Relaxed point defects in BeCN2 (I-4m2)

Each is one defect in a periodic cell, named by the atoms that it adds and removes. Nearby atoms may have rearranged, and its site needn't be the most stable one. Unless it was free, the lattice is the bulk crystal's, which may come from another functional.

One interstitial Co atom (Be20C20CoN40, charge +3, atomic moments summing to 3.6 μB), loosely relaxed in r2SCAN:
81
Lattice="2.9701 2.9701 8.5706 7.4253 -4.4552 4.2853 5.9402 8.9103 0" pbc="T T T"
Co 4.395 5.933 0.643
N 2.934 1.519 0.911
N 6.008 7.362 0.901
C 2.903 1.512 2.138
C 5.823 1.51 2.137
C 5.998 7.391 2.142
C 3.017 -1.489 2.158
C 6.026 4.48 2.177
N 8.612 1.474 3.326
N 5.929 -1.505 3.379
N 2.879 1.512 3.355
N 5.756 1.488 3.352
N 6.019 4.43 3.386
N 8.939 4.426 3.403
N 5.951 7.409 3.351
N 8.912 7.383 3.378
Be 7.392 -1.486 4.297
Be 4.331 1.477 4.307
Be 7.148 1.462 4.295
Be 7.484 4.428 4.341
Be 10.4 4.461 4.288
Be 7.445 7.398 4.277
Be 10.38 7.407 4.286
Be 4.546 4.434 4.362
Be 9.528 1.491 4.609
N 7.36 8.901 5.12
N 7.414 -2.992 5.19
N 4.414 -0.022 5.186
N 7.367 -0.003 5.234
N 10.284 0.081 5.227
N 7.392 2.918 5.227
N 10.313 2.876 5.226
N 4.438 2.956 5.227
N 7.452 5.924 5.234
N 10.409 5.904 5.226
C 7.701 8.909 6.289
C 4.678 -0.005 6.375
C 13.332 5.945 6.418
C 7.517 0.004 6.453
C 10.405 0.019 6.476
C 4.45 2.958 6.452
C 7.405 2.957 6.457
C 10.36 2.958 6.479
C 10.388 5.942 6.453
C 7.417 5.969 6.458
N 8.076 8.917 7.441
N 13.32 5.985 7.634
N 10.818 8.924 7.58
N 7.646 0.016 7.663
N 10.515 -0.012 7.671
N 4.462 2.963 7.672
N 7.432 3.006 7.672
N 10.411 3.022 7.678
N 7.391 6.017 7.681
N 10.376 5.985 7.672
Be 9.434 8.931 8.437
Be 6.197 0.028 8.598
Be 9.01 0.01 8.647
Be 2.984 2.968 8.564
Be 5.945 2.977 8.593
Be 8.877 2.997 8.626
Be 11.931 2.987 8.62
Be 5.894 5.94 8.558
Be 8.894 5.973 8.583
Be 11.878 5.989 8.601
Be 14.784 5.965 8.574
N 8.937 -1.487 9.527
N 6.04 1.507 9.507
N 8.987 1.512 9.506
N 11.933 1.489 9.493
N 8.873 4.5 9.485
N 11.886 4.475 9.479
N 8.953 7.501 9.506
N 11.958 7.452 9.528
C 8.939 1.492 10.732
C 11.888 1.495 10.72
C 11.747 4.462 10.69
C 11.931 7.427 10.752
C 14.857 7.395 10.75
N 11.856 1.503 11.939
N 14.844 7.368 11.973

One interstitial Co atom (Be20C20CoN40, charge +1, atomic moments summing to 1.9 μB), loosely relaxed in r2SCAN:
81
Lattice="2.9701 2.9701 8.5706 7.4253 -4.4552 4.2853 5.9402 8.9103 0" pbc="T T T"
N 2.945 1.499 0.938
N 6.021 7.401 0.933
Co 4.402 5.937 1.026
C 5.851 1.493 2.147
C 2.989 -1.49 2.162
C 2.912 1.496 2.161
C 5.997 4.46 2.19
C 5.98 7.406 2.171
N 8.678 1.475 3.33
N 5.905 -1.502 3.369
N 2.888 1.494 3.382
N 5.793 1.486 3.366
N 5.983 4.43 3.407
N 8.907 4.444 3.384
N 5.947 7.422 3.388
N 8.887 7.405 3.383
Be 7.427 -4.446 4.291
Be 7.374 -1.497 4.299
Be 4.346 1.484 4.298
Be 7.218 1.475 4.294
Be 4.503 4.44 4.348
Be 7.455 4.447 4.334
Be 10.378 4.47 4.278
Be 7.433 7.426 4.324
Be 10.364 7.406 4.287
Be 9.821 1.483 4.45
N 7.397 -2.982 5.209
N 4.4 -0.019 5.195
N 7.338 -0.006 5.22
N 10.233 0.025 5.224
N 7.375 2.941 5.226
N 10.254 2.938 5.211
N 4.433 2.958 5.235
N 7.429 5.928 5.249
N 10.38 5.917 5.22
N 7.366 8.906 5.186
C 4.58 -0.005 6.398
C 7.465 -0.001 6.438
C 10.365 5.939 6.441
C 13.329 5.941 6.432
C 7.574 8.909 6.399
C 10.402 0.023 6.463
C 10.372 2.948 6.455
C 4.448 2.961 6.459
C 7.403 2.963 6.451
C 7.398 5.955 6.471
N 7.804 8.91 7.586
N 10.664 8.924 7.614
N 7.567 0.007 7.654
N 10.474 -0.023 7.676
N 4.461 2.967 7.681
N 7.432 2.994 7.671
N 10.41 2.998 7.669
N 7.377 5.983 7.697
N 10.359 5.966 7.665
N 13.321 5.959 7.653
Be 9.25 8.919 8.473
Be 6.106 0.012 8.589
Be 8.967 -0.01 8.62
Be 5.946 2.978 8.601
Be 8.89 2.984 8.607
Be 11.902 2.965 8.604
Be 5.881 5.92 8.573
Be 8.885 5.948 8.571
Be 14.786 5.935 8.588
Be 11.86 5.967 8.564
N 8.919 -1.487 9.528
N 6.013 1.491 9.51
N 8.964 1.495 9.495
N 11.903 1.485 9.506
N 8.894 4.472 9.497
N 11.863 4.463 9.473
N 11.921 7.433 9.509
N 8.976 7.451 9.522
C 8.915 1.484 10.719
C 11.865 1.487 10.73
C 11.761 4.456 10.683
C 11.896 7.423 10.731
C 14.848 7.404 10.749
N 11.834 1.488 11.951
N 14.84 7.385 11.975

One interstitial Co atom (Be20C20CoN40, charge -1), loosely relaxed in r2SCAN:
81
Lattice="2.9701 2.9701 8.5706 7.4253 -4.4552 4.2853 5.9402 8.9103 0" pbc="T T T"
Be 0.174 -0.019 0.079
N 3.013 1.457 0.919
N 6.342 7.402 0.937
C 3.002 -1.493 2.105
C 2.956 1.463 2.141
C 5.912 1.467 2.098
C 5.937 4.433 2.118
C 5.742 7.406 2.136
N 5.882 1.463 3.322
N 5.9 4.453 3.338
N 8.839 4.47 3.322
N 8.888 7.43 3.326
N 5.937 -1.519 3.362
N 8.819 1.43 3.361
N 2.921 1.48 3.364
N 5.924 7.425 3.39
Be 7.365 7.434 4.24
Be 7.416 -1.498 4.293
Be 4.416 1.477 4.252
Be 7.344 1.474 4.263
Be 4.448 4.46 4.28
Be 7.366 4.454 4.262
Be 10.364 7.415 4.25
Be 10.199 1.476 4.379
Be 10.232 4.428 4.352
N 7.468 -2.963 5.228
N 4.428 -0.007 5.153
N 7.37 -0.003 5.202
N 10.346 -0.043 5.225
N 4.433 2.945 5.173
Co 11.887 2.918 5.166
N 7.312 2.961 5.165
N 10.009 2.951 5.234
N 7.406 5.923 5.192
N 10.334 5.953 5.182
N 7.419 8.888 5.266
C 4.493 -0.019 6.373
C 7.446 -0.01 6.422
C 10.381 -0.03 6.448
C 4.49 2.964 6.394
C 7.414 2.963 6.383
C 10.626 2.955 6.427
C 7.413 5.937 6.412
C 10.38 5.938 6.404
C 7.45 -2.974 6.451
C 7.431 8.929 6.495
N 7.496 -0.026 7.643
N 4.546 2.996 7.613
N 7.484 2.964 7.603
N 10.407 5.926 7.625
N 7.419 5.956 7.639
N 10.49 8.877 7.592
N 10.402 -0.022 7.668
N 10.448 2.956 7.68
N 13.377 5.932 7.672
N 7.443 8.979 7.723
Be 6.009 -0.011 8.542
Be 8.995 2.949 8.494
Be 6.024 2.955 8.548
Be 11.898 2.961 8.545
Be 8.923 5.922 8.539
Be 8.94 -0.026 8.599
Be 5.937 5.926 8.574
Be 11.883 5.918 8.553
Be 14.834 5.925 8.624
Be 9.093 8.903 8.626
N 8.917 4.439 9.449
N 11.889 1.447 9.522
N 6.058 1.467 9.455
N 8.943 1.47 9.486
N 11.874 4.479 9.494
N 8.969 7.381 9.467
N 11.894 7.421 9.451
N 8.914 -1.494 9.561
C 8.926 1.463 10.706
C 11.88 1.456 10.74
C 11.833 4.449 10.71
C 11.85 7.431 10.672
C 14.861 7.395 10.791
N 11.874 1.474 11.966
N 14.866 7.362 12.018

One interstitial Co atom (Be20C20CoN40, charge -3), loosely relaxed in r2SCAN:
81
Lattice="2.9701 2.9701 8.5706 7.4253 -4.4552 4.2853 5.9402 8.9103 0" pbc="T T T"
Be 5.978 8.805 0.096
N 2.984 1.512 0.925
N 6.065 7.364 0.922
Co 4.448 5.927 1.583
C 2.99 -1.489 2.102
C 2.972 1.501 2.145
C 5.918 1.509 2.148
C 5.68 4.724 2.182
C 5.682 7.141 2.172
N 5.941 -1.547 3.343
N 8.805 1.45 3.341
N 8.914 7.379 3.321
N 5.899 1.429 3.37
N 2.964 1.482 3.366
N 5.933 4.336 3.385
N 8.897 4.414 3.352
N 5.939 7.526 3.374
Be 7.345 4.391 4.223
Be 10.384 7.351 4.241
Be 7.352 7.462 4.197
Be 7.416 -1.531 4.28
Be 7.373 1.449 4.284
Be 4.433 1.463 4.273
Be 10.259 1.467 4.273
Be 4.469 4.442 4.272
Be 10.348 4.333 4.369
N 4.433 -0.067 5.139
N 7.446 8.926 5.12
N 7.417 -3.008 5.222
N 7.367 -0.045 5.207
N 10.284 0.04 5.24
N 4.449 2.888 5.245
N 7.394 2.909 5.209
N 10.274 2.902 5.216
N 7.416 5.923 5.202
N 10.372 5.896 5.198
C 7.431 8.915 6.347
C 4.508 -0.027 6.358
C 7.447 -0.014 6.426
C 7.433 2.964 6.426
C 10.392 5.939 6.422
C 13.365 5.942 6.443
C 7.418 5.957 6.427
C 10.657 0.261 6.491
C 10.655 2.697 6.469
C 4.464 2.93 6.463
N 7.486 0.018 7.646
N 7.447 3.033 7.648
N 10.411 6.008 7.639
N 7.42 8.906 7.56
N 10.507 8.937 7.574
N 10.418 -0.111 7.699
N 4.479 2.989 7.685
N 10.413 3.1 7.67
N 7.419 6.004 7.656
N 13.369 6.015 7.661
Be 9.01 -0.044 8.529
Be 11.893 2.989 8.53
Be 8.997 3.079 8.493
Be 9.038 8.919 8.539
Be 8.911 -2.95 8.572
Be 5.999 0.031 8.554
Be 5.971 3.018 8.565
Be 5.913 6.047 8.64
Be 11.88 5.99 8.562
Be 8.928 6.069 8.628
N 8.909 -1.498 9.544
N 5.997 1.517 9.451
N 8.938 1.519 9.466
N 11.894 1.491 9.53
N 8.909 4.53 9.502
N 11.893 4.534 9.48
N 9.017 7.491 9.494
N 11.914 7.479 9.48
C 8.925 1.478 10.683
C 11.877 1.486 10.746
C 11.824 4.488 10.693
C 11.88 7.441 10.705
C 14.853 7.393 10.771
N 11.863 1.483 11.975
N 14.856 7.369 11.991

One interstitial Co atom (Be20C20CoN40, charge -2, atomic moments summing to 0.8 μB), loosely relaxed in r2SCAN:
81
Lattice="2.9701 2.9701 8.5706 7.4253 -4.4552 4.2853 5.9402 8.9103 0" pbc="T T T"
Be 5.969 8.834 0.066
N 2.981 1.51 0.921
N 6.038 7.374 0.912
Co 4.455 5.933 1.68
C 2.98 -1.487 2.11
C 2.97 1.504 2.142
C 5.925 1.511 2.147
C 5.731 4.674 2.172
C 5.729 7.195 2.162
N 5.94 -1.537 3.346
N 8.831 1.455 3.345
N 8.909 7.385 3.331
N 5.914 1.445 3.369
N 2.963 1.491 3.364
N 5.939 4.346 3.389
N 8.901 4.421 3.354
N 5.939 7.514 3.38
Be 10.304 1.467 4.249
Be 7.374 4.403 4.245
Be 7.377 7.444 4.218
Be 10.385 7.361 4.247
Be 7.417 -1.522 4.282
Be 4.439 1.466 4.271
Be 7.39 1.454 4.288
Be 4.468 4.432 4.292
Be 10.363 4.359 4.34
N 4.439 -0.057 5.143
N 7.445 8.923 5.128
N 7.416 -3.005 5.213
N 7.382 -0.039 5.207
N 10.312 0.035 5.227
N 4.455 2.901 5.24
N 7.413 2.922 5.21
N 10.307 2.906 5.207
N 7.419 5.925 5.2
N 10.377 5.896 5.197
C 4.498 -0.025 6.363
C 7.445 -0.013 6.427
C 7.439 2.966 6.43
C 10.391 5.931 6.421
C 13.363 5.938 6.434
C 7.418 5.954 6.425
C 7.429 8.914 6.352
C 10.614 0.214 6.478
C 10.611 2.747 6.463
C 4.465 2.936 6.459
N 7.475 0.016 7.649
N 10.404 5.99 7.64
N 7.42 8.905 7.569
N 10.481 8.932 7.581
N 10.417 -0.096 7.7
N 4.476 2.986 7.681
N 7.445 3.023 7.652
N 10.411 3.087 7.677
N 7.418 5.993 7.652
N 13.367 5.996 7.654
Be 8.983 -0.027 8.543
Be 8.972 3.054 8.52
Be 8.996 8.92 8.516
Be 8.908 -2.949 8.566
Be 5.982 0.029 8.554
Be 5.965 3.01 8.568
Be 11.892 2.992 8.557
Be 5.918 6.018 8.619
Be 8.92 6.037 8.607
Be 11.879 5.984 8.562
N 8.905 -1.492 9.533
N 5.979 1.513 9.459
N 8.936 1.517 9.469
N 11.893 1.488 9.522
N 8.908 4.521 9.499
N 11.887 4.521 9.48
N 8.99 7.486 9.484
N 11.895 7.471 9.48
C 8.923 1.482 10.688
C 11.879 1.483 10.74
C 11.835 4.483 10.696
C 11.875 7.438 10.704
C 14.851 7.401 10.758
N 11.866 1.48 11.967
N 14.856 7.378 11.98

One interstitial Co atom (Be20C20CoN40, atomic moments summing to 1 μB), loosely relaxed in r2SCAN:
81
Lattice="2.9701 2.9701 8.5706 7.4253 -4.4552 4.2853 5.9402 8.9103 0" pbc="T T T"
N 3.002 1.452 0.918
N 6.285 7.408 0.948
C 2.994 -1.493 2.112
C 2.956 1.462 2.14
C 5.913 1.471 2.113
C 5.937 4.435 2.123
C 5.815 7.413 2.185
N 5.889 1.471 3.335
N 5.904 4.456 3.342
N 8.849 4.47 3.318
N 8.897 7.43 3.335
N 5.942 -1.509 3.365
N 8.831 1.435 3.355
N 2.928 1.48 3.362
N 5.948 7.421 3.425
Be 4.438 -1.486 4.251
Be 7.419 -1.481 4.289
Be 10.227 1.409 4.307
Be 4.42 1.481 4.252
Be 7.351 1.476 4.268
Be 7.374 4.449 4.266
Be 4.445 4.458 4.281
Be 10.244 4.494 4.288
Be 7.412 7.415 4.272
N 7.463 -2.96 5.22
N 4.436 -0.005 5.157
N 7.382 0.002 5.202
N 10.356 -0.043 5.219
N 4.435 2.949 5.175
Co 11.889 2.935 5.183
N 7.343 2.961 5.172
N 10.065 2.952 5.236
N 7.42 5.915 5.197
N 10.349 5.952 5.181
N 7.433 8.894 5.261
C 7.45 -2.973 6.444
C 4.488 -0.017 6.375
C 7.441 -0.007 6.422
C 10.379 -0.028 6.443
C 4.486 2.967 6.393
C 7.42 2.961 6.392
C 7.42 5.925 6.419
C 10.383 5.936 6.405
C 10.549 2.954 6.47
C 7.428 8.915 6.482
N 7.48 -0.023 7.644
N 4.532 2.996 7.615
N 7.474 2.959 7.613
N 7.423 5.941 7.643
N 10.405 5.921 7.625
N 10.473 8.877 7.596
N 10.396 -0.016 7.663
N 10.421 2.952 7.709
N 13.379 5.928 7.665
N 7.427 8.928 7.716
Be 5.999 -0.008 8.543
Be 6.012 2.955 8.548
Be 8.95 2.951 8.54
Be 8.918 5.911 8.548
Be 11.882 5.92 8.55
Be 8.927 -0.01 8.587
Be 3.129 3.02 8.582
Be 11.893 2.953 8.586
Be 5.941 5.912 8.573
Be 14.843 5.928 8.599
Be 9.077 8.84 8.568
N 11.892 7.416 9.447
N 8.91 -1.496 9.545
N 11.888 1.45 9.52
N 6.023 1.467 9.461
N 8.926 1.469 9.49
N 8.909 4.441 9.463
N 11.879 4.47 9.487
N 8.958 7.385 9.47
C 8.922 1.468 10.711
C 11.883 1.458 10.74
C 11.839 4.447 10.703
C 11.854 7.427 10.667
C 14.858 7.401 10.767
N 11.879 1.474 11.964
N 14.864 7.394 11.999

One interstitial Co atom (Be20C20CoN40, charge +2, atomic moments summing to 1 μB), loosely relaxed in r2SCAN:
81
Lattice="2.9701 2.9701 8.5706 7.4253 -4.4552 4.2853 5.9402 8.9103 0" pbc="T T T"
N 2.957 1.525 0.925
Co 4.451 5.94 0.894
N 5.934 7.339 0.909
C 2.928 1.514 2.149
C 3.001 -1.483 2.164
C 5.863 1.507 2.151
C 6.001 4.483 2.184
C 5.97 7.382 2.156
N 8.671 1.478 3.312
N 5.937 -1.502 3.378
N 2.904 1.507 3.369
N 5.809 1.494 3.37
N 6.016 4.429 3.389
N 8.943 4.425 3.4
N 5.959 7.422 3.363
N 8.915 7.396 3.384
Be 7.409 -1.505 4.3
Be 4.357 1.481 4.292
Be 7.225 1.471 4.3
Be 7.506 4.446 4.347
Be 10.423 4.475 4.262
Be 7.468 7.417 4.31
Be 10.391 7.395 4.288
Be 9.763 1.491 4.45
Be 4.525 4.43 4.378
N 7.361 8.913 5.135
N 7.417 -3.004 5.197
N 4.425 -0.022 5.18
N 7.398 -0.009 5.224
N 10.374 0.1 5.201
N 7.426 2.942 5.23
N 10.39 2.872 5.193
N 4.455 2.962 5.237
N 7.442 5.934 5.229
N 10.407 5.897 5.231
C 7.618 8.911 6.333
C 4.634 -0.007 6.378
C 7.503 0.003 6.446
C 13.335 5.938 6.419
C 10.435 0.042 6.46
C 10.387 2.944 6.453
C 4.457 2.956 6.462
C 7.422 2.968 6.458
C 10.377 5.938 6.452
C 7.417 5.959 6.45
N 7.911 8.903 7.505
N 13.318 5.98 7.64
N 10.733 8.922 7.592
N 7.592 0.024 7.662
N 10.49 -0.013 7.66
N 4.459 2.95 7.683
N 7.43 3.001 7.677
N 10.399 3.01 7.653
N 7.399 5.982 7.674
N 10.358 5.986 7.676
Be 9.316 8.911 8.395
Be 5.925 5.921 8.545
Be 6.135 0.026 8.596
Be 8.962 0.011 8.642
Be 5.941 2.988 8.604
Be 8.86 2.995 8.639
Be 11.917 2.985 8.625
Be 8.88 5.95 8.555
Be 11.866 5.992 8.558
Be 14.792 5.956 8.553
N 8.933 -1.477 9.507
N 6.003 1.507 9.511
N 8.976 1.51 9.503
N 11.915 1.491 9.493
N 8.898 4.493 9.5
N 11.87 4.472 9.457
N 11.919 7.446 9.524
N 8.893 7.51 9.508
C 8.939 1.493 10.73
C 11.891 1.498 10.72
C 11.763 4.463 10.667
C 11.916 7.422 10.746
C 14.862 7.41 10.727
N 11.872 1.505 11.941
N 14.853 7.387 11.951
Be 10.389 -1.476 12.833
